Relaxed structures from a DFT study of NO adsorbed on hydroxylated hexagonal La2O3(0001), with 10.0 OH per nm²

They can include metastable forms and reference structures, such as a clean host or a free molecule. Learned potentials proposed many of the starting structures, and made any amorphous part.

A slab (H12La36NO61, net moment 1 μB), relaxed in r2SCAN+rVV10 with the first 45 atoms held:
110
Lattice="11.7859 0 0 -5.893 10.2069 0 0 0 29" pbc="T T F"
O 1.963 1.134 5
O 5.891 1.134 5
O 9.82 1.134 5
O -0.001 4.536 5
O 3.927 4.536 5
O 7.856 4.536 5
O -1.966 7.938 5
O 1.963 7.938 5
O 5.891 7.938 5
La -0.001 2.267 5.603
La 3.928 2.267 5.603
La 7.856 2.267 5.603
La -1.965 5.67 5.603
La 1.963 5.67 5.603
La 5.892 5.67 5.603
La -3.93 9.072 5.603
La -0.001 9.072 5.603
La 3.928 9.072 5.603
O 3.926 0 7.106
O 7.855 0 7.106
O 11.784 0 7.106
O 1.962 3.402 7.106
O 5.891 3.402 7.106
O 9.82 3.402 7.106
O -0.002 6.805 7.106
O 3.926 6.805 7.106
O 7.855 6.805 7.106
La 1.96 1.131 8.585
La 5.888 1.131 8.585
La 9.817 1.131 8.585
La -0.005 4.533 8.585
La 3.924 4.533 8.585
La 7.853 4.533 8.585
La -1.969 7.936 8.585
La 1.96 7.936 8.585
La 5.888 7.936 8.585
O -0.004 2.265 9.241
O 3.924 2.265 9.241
O 7.853 2.265 9.241
O -1.968 5.668 9.241
O 1.96 5.668 9.241
O 5.889 5.668 9.241
O -3.933 9.07 9.241
O -0.004 9.07 9.241
O 3.924 9.07 9.241
O 5.879 1.046 11.012
O 1.894 1.159 11.039
O 9.89 1.186 11.048
O 5.885 7.936 10.964
O 3.974 4.573 11.105
O 7.779 4.575 11.076
O -1.917 7.873 11.124
O 1.944 7.9 11.129
O -0.004 4.565 11.258
La 3.909 2.216 11.676
La 7.845 2.223 11.684
La 5.887 5.784 11.739
La -3.961 9.073 11.743
La 0.001 9.066 11.654
La 3.984 9.115 11.745
La 0.005 2.252 11.788
La -2.071 5.628 11.763
La 2.044 5.641 11.763
O 5.846 2.774 13.216
O 6.029 9.88 13.244
O 2.498 3.178 13.329
O -4.044 7.143 13.307
O 4.047 7.3 13.322
O 3.641 0.124 13.397
O 8.14 0.246 13.387
O 9.132 3.262 13.364
H 5.876 3.654 13.673
O 0.049 8.646 13.983
O -1.678 5.835 14.144
O 5.844 5.183 14.242
O 1.747 5.788 14.159
O -0.107 2.382 14.315
La 5.88 0.755 14.73
La 1.915 1.281 14.684
La 5.895 7.835 14.743
La 9.638 1.425 14.836
La 3.689 4.558 14.894
La 8.051 4.721 14.859
La -2.001 8.009 14.907
La 2.111 7.991 14.901
La -0.001 4.636 15.198
O 4.135 2.198 15.69
O 7.37 2.459 15.802
O 4.342 9.458 15.784
O -4.088 9.413 15.886
O 3.901 6.626 16.224
O -3.836 6.72 16.32
O 0.081 6.886 16.288
O 1.842 3.521 16.403
O -1.91 3.597 16.383
O 1.666 9.932 16.393
O -1.121 9.641 16.547
H 7.521 1.984 16.63
H 4.025 2.183 16.645
H 3.86 9.391 16.617
H -4.067 8.878 16.686
H 0.924 9.764 16.994
H -1.875 10.06 16.973
H -0.046 7.38 17.104
H 3.913 6.696 17.182
H 9.54 3.54 17.281
N 6.558 4.195 17.302
H 7.99 6.549 17.265
H 1.938 3.43 17.354
O 5.413 4.108 17.445

A slab (H12La36NO61, net moment 1 μB), relaxed in r2SCAN+rVV10 with the first 45 atoms held:
110
Lattice="11.7859 0 0 -5.893 10.2069 0 0 0 29" pbc="T T F"
O 1.963 1.134 5
O 5.891 1.134 5
O 9.82 1.134 5
O -0.001 4.536 5
O 3.927 4.536 5
O 7.856 4.536 5
O -1.966 7.938 5
O 1.963 7.938 5
O 5.891 7.938 5
La -0.001 2.267 5.603
La 3.928 2.267 5.603
La 7.856 2.267 5.603
La -1.965 5.67 5.603
La 1.963 5.67 5.603
La 5.892 5.67 5.603
La -3.93 9.072 5.603
La -0.001 9.072 5.603
La 3.928 9.072 5.603
O 3.926 0 7.106
O 7.855 0 7.106
O 11.784 0 7.106
O 1.962 3.402 7.106
O 5.891 3.402 7.106
O 9.82 3.402 7.106
O -0.002 6.805 7.106
O 3.926 6.805 7.106
O 7.855 6.805 7.106
La 1.96 1.131 8.585
La 5.888 1.131 8.585
La 9.817 1.131 8.585
La -0.005 4.533 8.585
La 3.924 4.533 8.585
La 7.853 4.533 8.585
La -1.969 7.936 8.585
La 1.96 7.936 8.585
La 5.888 7.936 8.585
O -0.004 2.265 9.241
O 3.924 2.265 9.241
O 7.853 2.265 9.241
O -1.968 5.668 9.241
O 1.96 5.668 9.241
O 5.889 5.668 9.241
O -3.933 9.07 9.241
O -0.004 9.07 9.241
O 3.924 9.07 9.241
O 5.882 1.043 11.013
O 1.894 1.157 11.04
O 9.889 1.182 11.043
O 5.885 7.941 10.966
O 3.975 4.566 11.107
O 7.777 4.571 11.08
O -1.92 7.878 11.123
O 1.943 7.903 11.135
O 0 4.569 11.248
La 3.909 2.206 11.684
La 7.851 2.218 11.687
La 2.046 5.641 11.749
La 5.888 5.786 11.736
La -0.004 9.068 11.66
La 3.986 9.118 11.749
La 0.001 2.257 11.784
La -2.069 5.63 11.752
La -3.962 9.076 11.753
O 5.85 2.757 13.223
O 2.511 3.17 13.341
O 9.162 3.263 13.344
O -4.056 7.132 13.303
O 4.048 7.309 13.328
O 6.032 9.876 13.275
O 3.626 0.12 13.419
O 8.17 0.236 13.407
H 5.875 3.639 13.675
O 0.053 8.669 13.993
O 1.75 5.79 14.138
O -1.672 5.856 14.121
O 5.832 5.178 14.229
O -0.1 2.405 14.272
La 1.898 1.28 14.71
La 5.909 0.767 14.777
La 8.056 4.718 14.819
La 5.903 7.814 14.752
La 9.659 1.43 14.851
La 3.686 4.548 14.88
La -1.996 8.016 14.921
La 2.113 7.981 14.878
La -0.002 4.643 15.165
O 4.155 2.225 15.736
O 7.42 2.487 15.737
O -4.05 9.364 15.871
O 4.387 9.445 15.88
O 3.898 6.595 16.225
O 7.909 6.647 16.317
O 0.085 6.885 16.275
O 1.806 3.496 16.398
O -1.914 3.663 16.377
O 1.724 9.893 16.402
H 3.754 9.427 16.614
O -1.093 9.641 16.573
H 4.041 2.195 16.691
H 7.538 2.219 16.655
H -4.087 8.931 16.729
H 1.005 9.746 17.033
H -1.839 10.063 17.008
N -0.279 1.048 17.054
H -0.026 7.388 17.087
H 3.902 6.762 17.171
H 1.922 3.426 17.349
H 9.665 3.571 17.309
H 7.964 6.551 17.272
O 0.051 0.737 18.115

A slab (H12La36NO61, net moment 1 μB), relaxed in r2SCAN+rVV10 with the first 45 atoms held:
110
Lattice="11.7859 0 0 -5.893 10.2069 0 0 0 29" pbc="T T F"
O 1.963 1.134 5
O 5.891 1.134 5
O 9.82 1.134 5
O -0.001 4.536 5
O 3.927 4.536 5
O 7.856 4.536 5
O -1.966 7.938 5
O 1.963 7.938 5
O 5.891 7.938 5
La -0.001 2.267 5.603
La 3.928 2.267 5.603
La 7.856 2.267 5.603
La -1.965 5.67 5.603
La 1.963 5.67 5.603
La 5.892 5.67 5.603
La -3.93 9.072 5.603
La -0.001 9.072 5.603
La 3.928 9.072 5.603
O 3.926 0 7.106
O 7.855 0 7.106
O 11.784 0 7.106
O 1.962 3.402 7.106
O 5.891 3.402 7.106
O 9.82 3.402 7.106
O -0.002 6.805 7.106
O 3.926 6.805 7.106
O 7.855 6.805 7.106
La 1.96 1.131 8.585
La 5.888 1.131 8.585
La 9.817 1.131 8.585
La -0.005 4.533 8.585
La 3.924 4.533 8.585
La 7.853 4.533 8.585
La -1.969 7.936 8.585
La 1.96 7.936 8.585
La 5.888 7.936 8.585
O -0.004 2.265 9.241
O 3.924 2.265 9.241
O 7.853 2.265 9.241
O -1.968 5.668 9.241
O 1.96 5.668 9.241
O 5.889 5.668 9.241
O -3.933 9.07 9.241
O -0.004 9.07 9.241
O 3.924 9.07 9.241
O 5.876 1.057 11.01
O 1.887 1.152 11.043
O 9.894 1.183 11.044
O 5.885 7.935 10.961
O 3.969 4.57 11.111
O 7.778 4.565 11.082
O -1.9 7.871 11.109
O 1.945 7.918 11.134
O -0.005 4.555 11.248
La 3.897 2.217 11.676
La 7.852 2.214 11.696
La -2.067 5.63 11.747
La 2.035 5.649 11.746
La 5.888 5.78 11.732
La -3.944 9.051 11.723
La -0.004 9.085 11.671
La 3.99 9.118 11.745
La -0.001 2.256 11.799
O 5.82 2.78 13.226
O -5.677 9.865 13.246
O 2.418 3.178 13.309
O -4.025 7.09 13.282
O 4.057 7.311 13.315
O 3.661 0.103 13.362
O 8.16 0.264 13.405
O 9.182 3.257 13.351
H 5.872 3.659 13.683
O 0.063 8.702 14.011
O 1.746 5.826 14.12
O -1.62 5.853 14.112
O 5.836 5.193 14.236
O -0.116 2.34 14.407
La 1.871 1.162 14.6
La 5.91 7.792 14.74
La 5.856 0.801 14.801
La 3.67 4.559 14.845
La 8.071 4.747 14.798
La 9.583 1.442 14.919
La -1.956 7.996 14.934
La 2.126 8.016 14.89
La 0.027 4.621 15.148
O 3.991 2.213 15.701
O 7.34 2.559 15.742
O 4.385 9.456 15.755
O -4.069 9.325 15.859
O 3.931 6.621 16.204
O -3.834 6.646 16.335
O 0.078 6.891 16.274
O -1.93 3.68 16.378
O 1.709 9.967 16.375
H 3.723 2.29 16.623
O 1.939 3.926 16.617
H 3.951 9.361 16.611
O -1.127 9.664 16.568
H 7.456 2.335 16.672
H -4.044 8.84 16.689
H 1.014 9.819 17.03
H -1.859 10.119 16.994
H -0.02 7.341 17.119
H 3.921 6.668 17.163
H -2.105 3.677 17.322
H 8.011 6.494 17.282
N 1.275 1.669 17.373
H 1.965 4.281 17.51
O 0.232 1.715 17.867

A slab (H12La36NO61, net moment 1 μB), relaxed in r2SCAN+rVV10 with the first 45 atoms held:
110
Lattice="11.7859 0 0 -5.893 10.2069 0 0 0 29" pbc="T T F"
O 1.963 1.134 5
O 5.891 1.134 5
O 9.82 1.134 5
O -0.001 4.536 5
O 3.927 4.536 5
O 7.856 4.536 5
O -1.966 7.938 5
O 1.963 7.938 5
O 5.891 7.938 5
La -0.001 2.267 5.603
La 3.928 2.267 5.603
La 7.856 2.267 5.603
La -1.965 5.67 5.603
La 1.963 5.67 5.603
La 5.892 5.67 5.603
La -3.93 9.072 5.603
La -0.001 9.072 5.603
La 3.928 9.072 5.603
O 3.926 0 7.106
O 7.855 0 7.106
O 11.784 0 7.106
O 1.962 3.402 7.106
O 5.891 3.402 7.106
O 9.82 3.402 7.106
O -0.002 6.805 7.106
O 3.926 6.805 7.106
O 7.855 6.805 7.106
La 1.96 1.131 8.585
La 5.888 1.131 8.585
La 9.817 1.131 8.585
La -0.005 4.533 8.585
La 3.924 4.533 8.585
La 7.853 4.533 8.585
La -1.969 7.936 8.585
La 1.96 7.936 8.585
La 5.888 7.936 8.585
O -0.004 2.265 9.241
O 3.924 2.265 9.241
O 7.853 2.265 9.241
O -1.968 5.668 9.241
O 1.96 5.668 9.241
O 5.889 5.668 9.241
O -3.933 9.07 9.241
O -0.004 9.07 9.241
O 3.924 9.07 9.241
O 5.886 1.045 11.009
O 1.891 1.159 11.046
O 9.889 1.18 11.043
O 5.886 7.939 10.963
O 3.981 4.569 11.101
O 7.782 4.575 11.087
O -1.926 7.881 11.124
O 1.936 7.899 11.137
O -0.004 4.564 11.247
La 3.915 2.211 11.677
La 7.853 2.221 11.681
La 2.046 5.635 11.746
La 5.887 5.79 11.744
La -0.007 9.069 11.659
La -0.002 2.253 11.788
La -2.064 5.633 11.753
La -3.971 9.077 11.757
La 3.986 9.111 11.75
O 5.862 2.767 13.213
O 2.514 3.189 13.324
O 9.189 3.251 13.338
O -4.063 7.159 13.318
O 4.047 7.287 13.323
O 5.989 9.87 13.264
O 3.639 0.147 13.405
O 8.158 0.229 13.399
H 5.879 3.642 13.678
O 0.035 8.662 13.991
O -1.682 5.847 14.129
O 1.726 5.79 14.13
O 5.848 5.184 14.238
O -0.078 2.377 14.312
La 1.95 1.31 14.699
La 5.911 0.766 14.765
La 9.668 1.413 14.822
La 8.06 4.707 14.824
La 5.892 7.829 14.778
La 3.689 4.579 14.87
La -2.009 8.011 14.931
La 2.094 7.968 14.869
La -0.008 4.631 15.175
O 4.182 2.253 15.718
O 7.43 2.473 15.724
O -4.067 9.401 15.857
O 4.344 9.474 15.926
O 3.866 6.595 16.206
O 7.925 6.639 16.302
O 0.063 6.878 16.275
O 1.839 3.514 16.381
O -1.896 3.594 16.38
O 1.71 9.88 16.4
H 7.557 2.199 16.639
H 3.614 9.493 16.569
O -1.109 9.659 16.561
H 4.06 2.24 16.672
H -4.101 9.025 16.74
H 0.992 9.732 17.032
H -1.836 10.091 17.017
H 3.949 6.871 17.123
H -0.024 7.352 17.108
H 1.931 3.465 17.336
H 9.645 3.556 17.307
H 7.903 6.626 17.262
N 5.5 8.566 17.846
O 5.898 9.441 18.488

A slab (H12La36NO61, net moment 1 μB), relaxed in r2SCAN+rVV10 with the first 45 atoms held:
110
Lattice="11.7859 0 0 -5.893 10.2069 0 0 0 29" pbc="T T F"
O 1.963 1.134 5
O 5.891 1.134 5
O 9.82 1.134 5
O -0.001 4.536 5
O 3.927 4.536 5
O 7.856 4.536 5
O -1.966 7.938 5
O 1.963 7.938 5
O 5.891 7.938 5
La -0.001 2.267 5.603
La 3.928 2.267 5.603
La 7.856 2.267 5.603
La -1.965 5.67 5.603
La 1.963 5.67 5.603
La 5.892 5.67 5.603
La -3.93 9.072 5.603
La -0.001 9.072 5.603
La 3.928 9.072 5.603
O 3.926 0 7.106
O 7.855 0 7.106
O 11.784 0 7.106
O 1.962 3.402 7.106
O 5.891 3.402 7.106
O 9.82 3.402 7.106
O -0.002 6.805 7.106
O 3.926 6.805 7.106
O 7.855 6.805 7.106
La 1.96 1.131 8.585
La 5.888 1.131 8.585
La 9.817 1.131 8.585
La -0.005 4.533 8.585
La 3.924 4.533 8.585
La 7.853 4.533 8.585
La -1.969 7.936 8.585
La 1.96 7.936 8.585
La 5.888 7.936 8.585
O -0.004 2.265 9.241
O 3.924 2.265 9.241
O 7.853 2.265 9.241
O -1.968 5.668 9.241
O 1.96 5.668 9.241
O 5.889 5.668 9.241
O -3.933 9.07 9.241
O -0.004 9.07 9.241
O 3.924 9.07 9.241
O 5.879 1.048 11.012
O 1.891 1.159 11.04
O 9.889 1.179 11.046
O 5.884 7.936 10.963
O 3.973 4.57 11.108
O 7.778 4.573 11.08
O -1.912 7.878 11.121
O 1.944 7.906 11.131
O -0.002 4.561 11.255
La 3.906 2.213 11.677
La 7.851 2.222 11.686
La -2.067 5.63 11.75
La 5.886 5.785 11.737
La -3.96 9.073 11.745
La 0.002 9.072 11.661
La -0.001 2.25 11.796
La 2.042 5.644 11.751
La 3.989 9.113 11.75
O 5.844 2.774 13.212
O 6.046 9.864 13.25
O 2.479 3.177 13.324
O 9.171 3.263 13.345
O -4.039 7.143 13.306
O 4.05 7.298 13.326
O 3.632 0.127 13.412
O 8.137 0.256 13.402
H 5.878 3.65 13.676
O 0.047 8.668 13.996
O 1.746 5.798 14.138
O -1.662 5.855 14.117
O 5.843 5.19 14.232
O -0.11 2.355 14.328
La 1.913 1.279 14.689
La 5.901 0.776 14.761
La 8.06 4.728 14.821
La 5.903 7.827 14.752
La 9.618 1.426 14.868
La 3.684 4.566 14.863
La -2.001 8.007 14.907
La 2.106 7.989 14.905
La 0 4.624 15.155
O 4.146 2.23 15.712
O 7.391 2.512 15.732
O 4.346 9.448 15.789
O -4.078 9.405 15.908
O 3.897 6.597 16.234
O 7.937 6.655 16.306
O 0.071 6.88 16.266
O 1.842 3.54 16.394
O -1.905 3.624 16.385
O 1.67 9.923 16.391
H 3.858 9.387 16.619
O -1.163 9.683 16.579
H 7.497 2.247 16.652
H 4.014 2.251 16.664
H -4.088 8.96 16.761
H -1.932 10.153 16.915
H -0.017 7.263 17.146
H 0.982 9.775 17.054
H 3.899 6.7 17.189
H 9.641 3.627 17.314
H -3.732 6.643 17.26
H 1.9 3.479 17.35
N -1.161 8.492 18.661
O -2.248 8.107 18.792
